Relaxed structures from a DFT study of Al(Me-amd)I adsorbed on Al/Rh-terminated RhAl(110)

They can include metastable forms and reference structures, such as a clean host or a free molecule. Learned potentials proposed many of the starting structures, and made any amorphous part.

A slab (Al33C4H9IN2Rh32), relaxed in rev-vdW-DF2 with the first 32 atoms held:
81
Lattice="10.3569 0 0 -3.4523 9.7646 0 0 0 25" pbc="T T F"
Rh 0.863 1.221 6
Al 3.452 1.221 6
Rh 6.042 1.221 6
Al 8.631 1.221 6
Al 0 3.662 6
Rh 2.589 3.662 6
Al 5.178 3.662 6
Rh 7.768 3.662 6
Rh -0.863 6.103 6
Al 1.726 6.103 6
Rh 4.315 6.103 6
Al 6.905 6.103 6
Al -1.726 8.544 6
Rh 0.863 8.544 6
Al 3.452 8.544 6
Rh 6.042 8.544 6
Al 0 0 8.114
Rh 2.589 0 8.114
Al 5.178 0 8.114
Rh 7.768 0 8.114
Rh -0.863 2.441 8.114
Al 1.726 2.441 8.114
Rh 4.315 2.441 8.114
Al 6.905 2.441 8.114
Al -1.726 4.882 8.114
Rh 0.863 4.882 8.114
Al 3.452 4.882 8.114
Rh 6.042 4.882 8.114
Rh -2.589 7.324 8.114
Al 0 7.324 8.114
Rh 2.589 7.324 8.114
Al 5.179 7.324 8.114
Rh 0.861 1.217 10.194
Al 3.436 1.204 10.237
Rh 6.045 1.218 10.185
Rh 2.611 3.646 10.191
Al 5.189 3.682 10.238
Rh 7.775 3.666 10.183
Rh -0.866 6.104 10.181
Rh 4.318 6.105 10.193
Rh 0.861 8.534 10.182
Rh 6.017 8.561 10.207
Al 8.632 1.224 10.262
Al 0.012 3.669 10.251
Al 1.724 6.087 10.251
Al 6.909 6.108 10.256
Al -1.731 8.539 10.257
Al 3.45 8.541 10.26
Rh 4.326 2.428 12.28
Rh -0.845 2.458 12.253
Al 6.908 2.462 12.343
Rh 0.869 4.877 12.261
Rh 6.048 4.881 12.268
Rh -2.589 7.323 12.263
Rh 2.581 7.297 12.251
Al 1.709 9.749 12.33
Rh 4.331 9.749 12.328
Rh -0.859 9.759 12.268
Al 5.193 7.303 12.428
Al -3.431 9.759 12.429
Al 1.747 2.46 12.464
Al -1.706 4.902 12.458
Al 3.442 4.852 12.467
Al -0.012 7.296 12.455
Al 4.711 2.053 14.584
I 7.053 0.431 14.984
H -1.04 9.581 15.5
H 5.91 4.985 15.622
N 3.534 1.49 15.996
N 4.77 3.304 16.041
C 2.474 0.558 16.311
H 1.487 1.047 16.382
C 5.214 4.632 16.397
H 4.383 5.357 16.448
C 3.778 2.636 16.645
H 2.666 0.015 17.253
H 5.748 4.645 17.364
H 2.225 3.834 17.474
C 3.01 3.142 17.822
H 2.524 2.322 18.364
H 3.664 3.697 18.506

A slab (Al33C4H9IN2Rh32), relaxed in rev-vdW-DF2 with the first 32 atoms held:
81
Lattice="10.3569 0 0 -3.4523 9.7646 0 0 0 25" pbc="T T F"
Rh 0.863 1.221 6
Al 3.452 1.221 6
Rh 6.042 1.221 6
Al 8.631 1.221 6
Al 0 3.662 6
Rh 2.589 3.662 6
Al 5.178 3.662 6
Rh 7.768 3.662 6
Rh -0.863 6.103 6
Al 1.726 6.103 6
Rh 4.315 6.103 6
Al 6.905 6.103 6
Al -1.726 8.544 6
Rh 0.863 8.544 6
Al 3.452 8.544 6
Rh 6.042 8.544 6
Al 0 0 8.114
Rh 2.589 0 8.114
Al 5.178 0 8.114
Rh 7.768 0 8.114
Rh -0.863 2.441 8.114
Al 1.726 2.441 8.114
Rh 4.315 2.441 8.114
Al 6.905 2.441 8.114
Al -1.726 4.882 8.114
Rh 0.863 4.882 8.114
Al 3.452 4.882 8.114
Rh 6.042 4.882 8.114
Rh -2.589 7.324 8.114
Al 0 7.324 8.114
Rh 2.589 7.324 8.114
Al 5.179 7.324 8.114
Rh 0.87 1.225 10.183
Rh 6.063 1.205 10.19
Al 8.641 1.241 10.238
Rh 2.586 3.663 10.182
Rh 7.77 3.664 10.193
Rh -0.888 6.121 10.207
Rh 4.313 6.093 10.182
Rh 0.861 8.541 10.193
Al 3.436 8.527 10.236
Rh 6.045 8.542 10.185
Al 3.464 1.228 10.251
Al 5.176 3.646 10.251
Al 0.003 3.668 10.256
Al 1.721 6.097 10.257
Al 6.902 6.1 10.261
Al -1.726 8.548 10.263
Al 0.002 0.022 12.343
Rh 2.607 0.017 12.253
Rh -0.858 2.44 12.267
Rh 4.32 2.436 12.261
Rh 0.862 4.883 12.263
Rh 6.032 4.856 12.251
Rh -2.575 7.309 12.33
Rh 2.593 7.318 12.268
Al 5.161 7.308 12.331
Rh 4.326 9.752 12.277
Al -1.713 4.862 12.428
Al 0.021 7.318 12.429
Al 5.199 0.02 12.464
Al 6.894 2.411 12.465
Al 1.745 2.461 12.458
Al 3.44 4.855 12.455
Al 4.708 9.387 14.584
I 7.056 7.777 14.988
H 2.404 7.15 15.47
H 9.316 2.578 15.615
N 8.183 0.89 16.028
N 3.511 8.828 15.981
C 2.448 7.895 16.279
H 1.458 8.383 16.327
C 8.595 2.232 16.37
H 7.753 2.946 16.372
C 7.178 0.224 16.614
H 2.622 7.358 17.227
H 5.589 1.428 17.361
H 9.09 2.273 17.356
C 6.365 0.748 17.752
H 2.412 9.701 18.293
H 6.99 1.323 18.447

A slab (Al33C4H9IN2Rh32), relaxed in rev-vdW-DF2 with the first 32 atoms held:
81
Lattice="10.3569 0 0 -3.4523 9.7646 0 0 0 25" pbc="T T F"
Rh 0.863 1.221 6
Al 3.452 1.221 6
Rh 6.042 1.221 6
Al 8.631 1.221 6
Al 0 3.662 6
Rh 2.589 3.662 6
Al 5.178 3.662 6
Rh 7.768 3.662 6
Rh -0.863 6.103 6
Al 1.726 6.103 6
Rh 4.315 6.103 6
Al 6.905 6.103 6
Al -1.726 8.544 6
Rh 0.863 8.544 6
Al 3.452 8.544 6
Rh 6.042 8.544 6
Al 0 0 8.114
Rh 2.589 0 8.114
Al 5.178 0 8.114
Rh 7.768 0 8.114
Rh -0.863 2.441 8.114
Al 1.726 2.441 8.114
Rh 4.315 2.441 8.114
Al 6.905 2.441 8.114
Al -1.726 4.882 8.114
Rh 0.863 4.882 8.114
Al 3.452 4.882 8.114
Rh 6.042 4.882 8.114
Rh -2.589 7.324 8.114
Al 0 7.324 8.114
Rh 2.589 7.324 8.114
Al 5.179 7.324 8.114
Rh 0.87 1.214 10.186
Rh 6.023 1.232 10.204
Al 8.634 1.22 10.247
Rh 2.606 3.648 10.203
Al -0.002 3.66 10.247
Rh 7.758 3.671 10.18
Rh -0.863 6.104 10.186
Al 1.724 6.105 10.246
Rh 4.327 6.097 10.179
Al 6.921 6.126 10.234
Rh 0.854 8.549 10.186
Al 3.451 8.542 10.246
Rh 6.043 8.545 10.186
Al 3.449 1.216 10.274
Al 5.168 3.646 10.258
Al -1.729 8.541 10.261
Rh 0.859 4.879 12.25
Rh 2.583 7.329 12.25
Rh 4.314 9.76 12.25
Rh -0.855 2.438 12.251
Rh 6.048 4.89 12.275
Rh 7.761 7.314 12.271
Rh -0.872 9.753 12.272
Al 1.707 2.446 12.413
Rh 4.32 2.447 12.359
Al 6.949 2.444 12.403
Al 3.439 4.924 12.397
Al 8.625 4.869 12.439
Al -0.006 7.308 12.445
Al 5.168 7.314 12.436
Al 1.738 9.748 12.412
Al 6.892 9.754 12.446
Al 5.944 4.829 14.646
I 4.439 2.613 15.173
H 3.7 7.182 15.548
H 8.973 3.751 15.654
N 5.499 6.206 15.915
H 5.032 8.287 15.932
N 7.335 4.995 15.962
H -0.936 5.433 15.995
C 4.592 7.304 16.178
C 8.706 4.632 16.253
C 6.719 6.079 16.454
H -2.432 7.792 16.8
H 4.263 7.321 17.231
H -1.513 4.371 17.317
C 7.348 7.058 17.389
H 6.593 7.605 17.965
H -2.313 6.56 18.076

A slab (Al33C4H9IN2Rh32), relaxed in rev-vdW-DF2 with the first 32 atoms held:
81
Lattice="10.3569 0 0 -3.4523 9.7646 0 0 0 25" pbc="T T F"
Rh 0.863 1.221 6
Al 3.452 1.221 6
Rh 6.042 1.221 6
Al 8.631 1.221 6
Al 0 3.662 6
Rh 2.589 3.662 6
Al 5.178 3.662 6
Rh 7.768 3.662 6
Rh -0.863 6.103 6
Al 1.726 6.103 6
Rh 4.315 6.103 6
Al 6.905 6.103 6
Al -1.726 8.544 6
Rh 0.863 8.544 6
Al 3.452 8.544 6
Rh 6.042 8.544 6
Al 0 0 8.114
Rh 2.589 0 8.114
Al 5.178 0 8.114
Rh 7.768 0 8.114
Rh -0.863 2.441 8.114
Al 1.726 2.441 8.114
Rh 4.315 2.441 8.114
Al 6.905 2.441 8.114
Al -1.726 4.882 8.114
Rh 0.863 4.882 8.114
Al 3.452 4.882 8.114
Rh 6.042 4.882 8.114
Rh -2.589 7.324 8.114
Al 0 7.324 8.114
Rh 2.589 7.324 8.114
Al 5.179 7.324 8.114
Rh 0.851 1.227 10.18
Al 3.453 1.218 10.247
Rh 6.041 1.219 10.186
Al 8.614 1.198 10.234
Rh 2.572 3.675 10.204
Al 5.18 3.663 10.246
Rh 7.776 3.653 10.179
Rh -0.844 6.092 10.203
Rh 4.307 6.11 10.185
Al 6.902 6.104 10.246
Al -1.726 8.547 10.247
Rh 0.872 8.54 10.186
Rh 6.04 8.544 10.186
Al 0.011 3.677 10.258
Al 1.73 6.108 10.274
Al 3.454 8.548 10.261
Rh 4.319 2.445 12.25
Rh 6.034 4.887 12.249
Rh -2.587 7.329 12.25
Rh 7.775 0.01 12.27
Rh 9.49 2.433 12.277
Rh 2.597 7.336 12.272
Rh -0.858 9.759 12.251
Al 0.011 0.01 12.441
Al 5.184 0.016 12.445
Al 1.738 2.399 12.406
Al 6.91 2.454 12.438
Rh 0.859 4.877 12.36
Al 3.471 4.877 12.411
Al 8.587 4.882 12.392
Al -0.012 7.34 12.413
Al 5.191 7.335 12.445
Al -0.882 2.59 14.647
I 0.756 4.708 15.174
H 6.573 4.099 15.495
H -2.471 9.761 15.708
N 8.005 2.644 15.888
N 9.687 1.229 15.988
H 5.876 2.537 15.956
H 6.385 8.867 16.021
C 6.71 3.233 16.157
C 0.05 0.01 16.29
C 8.467 1.523 16.459
H 3.679 9.678 16.827
H 6.63 3.586 17.201
C 7.693 0.667 17.406
H -3.132 9.713 17.358
H 6.97 1.26 17.979
H 8.359 0.133 18.095

A slab (Al33C4H9IN2Rh32), relaxed in rev-vdW-DF2 with the first 32 atoms held:
81
Lattice="10.3569 0 0 -3.4523 9.7646 0 0 0 25" pbc="T T F"
Rh 0.863 1.221 6
Al 3.452 1.221 6
Rh 6.042 1.221 6
Al 8.631 1.221 6
Al 0 3.662 6
Rh 2.589 3.662 6
Al 5.178 3.662 6
Rh 7.768 3.662 6
Rh -0.863 6.103 6
Al 1.726 6.103 6
Rh 4.315 6.103 6
Al 6.905 6.103 6
Al -1.726 8.544 6
Rh 0.863 8.544 6
Al 3.452 8.544 6
Rh 6.042 8.544 6
Al 0 0 8.114
Rh 2.589 0 8.114
Al 5.178 0 8.114
Rh 7.768 0 8.114
Rh -0.863 2.441 8.114
Al 1.726 2.441 8.114
Rh 4.315 2.441 8.114
Al 6.905 2.441 8.114
Al -1.726 4.882 8.114
Rh 0.863 4.882 8.114
Al 3.452 4.882 8.114
Rh 6.042 4.882 8.114
Rh -2.589 7.324 8.114
Al 0 7.324 8.114
Rh 2.589 7.324 8.114
Al 5.179 7.324 8.114
Rh 0.88 1.206 10.204
Rh 6.032 1.23 10.18
Al 8.629 1.219 10.246
Al -0.002 3.664 10.247
Rh 2.601 3.656 10.18
Al 5.195 3.685 10.234
Rh 7.768 3.663 10.186
Rh -0.872 6.108 10.186
Al 1.725 6.101 10.246
Rh 4.316 6.104 10.186
Al 3.455 8.544 10.247
Rh 6.049 8.537 10.186
Rh 0.844 8.556 10.204
Al 3.442 1.205 10.258
Al 6.902 6.1 10.261
Al -1.729 8.539 10.275
Rh 9.49 2.438 12.25
Rh 0.857 4.888 12.25
Rh 2.587 7.319 12.25
Rh 4.322 2.45 12.276
Rh 6.035 4.873 12.271
Rh 7.759 7.311 12.272
Rh 4.323 9.761 12.25
Rh 2.594 0.007 12.36
Al 5.223 0.003 12.401
Al 10.338 0.005 12.413
Al 6.899 2.428 12.437
Al 1.713 2.484 12.4
Al 3.442 4.873 12.437
Al 8.625 4.867 12.446
Al 0.011 7.308 12.412
Al 5.165 7.312 12.446
Al 4.25 2.376 14.649
I 2.719 0.178 15.173
H 7.27 1.225 15.622
H 2.067 4.767 15.599
N 5.666 2.509 15.944
H 7.762 2.9 15.94
N 3.851 3.754 15.931
H 3.434 5.845 15.932
C 7.032 2.117 16.217
C 2.978 4.876 16.203
C 5.08 3.605 16.447
H 6.33 5.291 16.761
H 7.18 1.863 17.281
H 2.678 4.914 17.264
C 5.745 4.575 17.365
H 5.012 5.145 17.947
H 6.44 4.066 18.045

A slab (Al33C4H9IN2Rh32), relaxed in rev-vdW-DF2 with the first 32 atoms held:
81
Lattice="10.3569 0 0 -3.4523 9.7646 0 0 0 25" pbc="T T F"
Rh 0.863 1.221 6
Al 3.452 1.221 6
Rh 6.042 1.221 6
Al 8.631 1.221 6
Al 0 3.662 6
Rh 2.589 3.662 6
Al 5.178 3.662 6
Rh 7.768 3.662 6
Rh -0.863 6.103 6
Al 1.726 6.103 6
Rh 4.315 6.103 6
Al 6.905 6.103 6
Al -1.726 8.544 6
Rh 0.863 8.544 6
Al 3.452 8.544 6
Rh 6.042 8.544 6
Al 0 0 8.114
Rh 2.589 0 8.114
Al 5.178 0 8.114
Rh 7.768 0 8.114
Rh -0.863 2.441 8.114
Al 1.726 2.441 8.114
Rh 4.315 2.441 8.114
Al 6.905 2.441 8.114
Al -1.726 4.882 8.114
Rh 0.863 4.882 8.114
Al 3.452 4.882 8.114
Rh 6.042 4.882 8.114
Rh -2.589 7.324 8.114
Al 0 7.324 8.114
Rh 2.589 7.324 8.114
Al 5.179 7.324 8.114
Rh 0.859 1.227 10.189
Al 3.45 1.227 10.239
Rh 6.059 1.208 10.183
Al 8.642 1.236 10.24
Al 5.186 3.649 10.241
Rh 2.571 3.676 10.188
Rh 7.776 3.659 10.189
Rh -0.843 6.09 10.188
Rh 4.295 6.11 10.207
Al 6.912 6.102 10.238
Al -1.74 8.547 10.241
Rh 0.878 8.527 10.208
Rh 6.025 8.556 10.182
Al -0.001 3.659 10.268
Al 1.73 6.108 10.256
Al 3.445 8.534 10.282
Rh 2.569 0.01 12.248
Rh 4.312 2.441 12.239
Rh 6.059 4.865 12.248
Rh -2.587 7.319 12.238
Rh 9.482 2.424 12.272
Rh 0.901 4.933 12.302
Rh 4.312 9.759 12.308
Al 5.138 0.041 12.375
Al 1.734 2.441 12.415
Al 3.522 4.834 12.401
Al -1.728 4.889 12.414
Rh 2.599 7.333 12.435
Al 5.233 7.297 12.367
Al -0.067 7.373 12.402
Al 6.886 2.417 12.483
Al 6.889 9.739 12.483
Al 3.651 8.793 14.374
I 1.624 5.978 14.753
H 4.536 0.802 15.632
H 6.186 6.897 15.559
N 4.477 8.018 15.932
N 2.688 9.291 15.967
C 4.954 0.198 16.449
C 5.489 7.094 16.386
H 5.058 6.125 16.695
C 3.519 8.545 16.705
H 0.721 9.248 16.766
H 6.075 7.5 17.23
H 5.173 0.878 17.29
C 3.388 8.287 18.17
H 3.028 7.257 18.326
H 2.681 8.978 18.642
H 4.366 8.369 18.665

A slab (Al33C4H9IN2Rh32), relaxed in rev-vdW-DF2 with the first 32 atoms held:
81
Lattice="10.3569 0 0 -3.4523 9.7646 0 0 0 25" pbc="T T F"
Rh 0.863 1.221 6
Al 3.452 1.221 6
Rh 6.042 1.221 6
Al 8.631 1.221 6
Al 0 3.662 6
Rh 2.589 3.662 6
Al 5.178 3.662 6
Rh 7.768 3.662 6
Rh -0.863 6.103 6
Al 1.726 6.103 6
Rh 4.315 6.103 6
Al 6.905 6.103 6
Al -1.726 8.544 6
Rh 0.863 8.544 6
Al 3.452 8.544 6
Rh 6.042 8.544 6
Al 0 0 8.114
Rh 2.589 0 8.114
Al 5.178 0 8.114
Rh 7.768 0 8.114
Rh -0.863 2.441 8.114
Al 1.726 2.441 8.114
Rh 4.315 2.441 8.114
Al 6.905 2.441 8.114
Al -1.726 4.882 8.114
Rh 0.863 4.882 8.114
Al 3.452 4.882 8.114
Rh 6.042 4.882 8.114
Rh -2.589 7.324 8.114
Al 0 7.324 8.114
Rh 2.589 7.324 8.114
Al 5.179 7.324 8.114
Rh 0.881 1.206 10.188
Rh 6.034 1.223 10.189
Al 8.623 1.233 10.241
Al 5.168 3.647 10.24
Al 0.003 3.655 10.239
Rh 2.594 3.655 10.189
Rh 7.751 3.674 10.182
Rh -0.877 6.12 10.207
Al 1.74 6.1 10.241
Rh 4.332 6.091 10.182
Al 3.446 8.544 10.239
Rh 6.063 8.536 10.208
Rh 0.843 8.556 10.188
Al 3.454 1.223 10.268
Al 6.912 6.113 10.281
Al -1.73 8.538 10.256
Rh 7.752 0.017 12.248
Rh -0.858 2.441 12.238
Rh 0.885 4.872 12.248
Rh 2.588 7.327 12.238
Rh 4.327 2.458 12.272
Rh 6.045 4.887 12.307
Rh -0.9 9.712 12.303
Al 10.288 0.047 12.402
Al 1.719 2.441 12.415
Al -1.684 4.84 12.37
Al 0.068 7.274 12.402
Al 5.126 7.348 12.372
Rh 7.761 7.312 12.435
Al 1.729 9.758 12.415
Al 6.923 2.465 12.483
Al 3.469 4.908 12.483
Al 6.729 5.839 14.373
I -1.635 8.676 14.753
H -1.018 4.069 15.587
H 4.192 7.674 15.604
N 7.716 5.317 15.941
N 5.924 6.587 15.957
C -1.445 4.658 16.411
C 4.893 7.482 16.429
H -0.674 5.38 16.738
C 6.893 6.045 16.706
H 5.303 8.457 16.747
H 8.705 3.967 17.247
H 4.316 7.051 17.265
C 7.074 6.242 18.175
H -2.385 6.854 18.354
H 6.212 6.745 18.627
H 7.235 5.276 18.675
